Relaxed structures from a DFT study of a 3-layer stack of BN in Ab Bc Ca stacking; sites lettered from the bottom, anions in capitals

They can include metastable forms, forms that only their symmetry keeps from distorting, and reference structures, such as a clean host or a free molecule. Many lattices were held, and may come from another functional.

A free-standing sheet (3 B and 3 N atoms), relaxed in optB86b-vdW:
6
Lattice="2.1739 -1.2551 0 2.1739 1.2551 0 0 0 21" pbc="T T F"
N 0 0 7.24
B 1.449 0 7.242
N 1.449 0 10.5
B 2.899 0 10.5
B 0 0 13.759
N 2.899 0 13.759
